Relaxed surfaces of BNC2Be8 (P4/mmm)

Miller indices refer to the conventional cell with roughly a = 4.3 Å, c = 4.3 Å. A slab's termination, or an adsorbate's site, needn't be the most stable one. Unless it was free, the lattice is the bulk crystal's, which may come from another functional.

A (111) slab (5 B, 40 Be, 10 C and 5 N atoms), relaxed in r2SCAN:
60
Lattice="6.1668 0 0 3.0834 5.3469 0 0 0 24.7836" pbc="T T F"
Be 3.083 3.612 6.737
Be 1.461 0.934 6.875
Be 4.706 0.934 6.875
Be 6.167 3.526 6.878
B 3.083 1.805 7.2
N 6.167 1.835 7.335
C 4.634 4.473 7.312
C 7.7 4.473 7.312
Be 3.083 0.028 7.667
Be 1.641 2.74 7.977
Be 4.525 2.74 7.977
Be 3.083 5.221 8.024
Be 3.083 1.746 9.207
Be 6.167 1.794 9.239
Be 4.666 4.5 9.258
Be 7.667 4.5 9.258
N 3.083 0.033 9.921
B 6.167 0.014 9.863
C 4.621 2.688 9.854
C 7.712 2.688 9.854
Be 3.083 3.574 10.421
Be 1.516 0.923 10.52
Be 4.651 0.923 10.52
Be 6.167 3.537 10.523
Be 6.167 0.027 11.744
Be 3.083 0.014 11.786
Be 4.637 2.687 11.758
Be 7.697 2.687 11.758
C 1.542 0.908 12.392
C 4.625 0.908 12.392
N 3.083 3.581 12.392
B 6.167 3.581 12.392
Be 3.083 1.789 13.04
Be 6.167 1.802 12.998
Be 4.637 4.476 13.025
Be 7.697 4.476 13.025
Be 1.568 0.893 14.264
Be 4.599 0.893 14.264
Be 6.167 3.626 14.26
Be 3.083 3.589 14.363
B 3.083 1.802 14.921
N 6.167 1.783 14.863
C 4.621 4.475 14.93
C 7.712 4.475 14.93
Be 3.083 0.022 15.544
Be 4.666 2.663 15.526
Be 7.667 2.663 15.526
Be 6.167 0.07 15.577
Be 3.083 1.942 16.76
Be 4.525 4.423 16.807
Be 7.808 4.423 16.807
Be 6.167 1.788 17.117
N 6.167 5.328 17.448
C 4.634 2.69 17.472
C 7.7 2.69 17.472
B 6.167 0.011 17.584
Be 1.622 0.882 17.909
Be 4.544 0.882 17.909
Be 6.167 3.637 17.906
Be 3.083 3.551 18.047
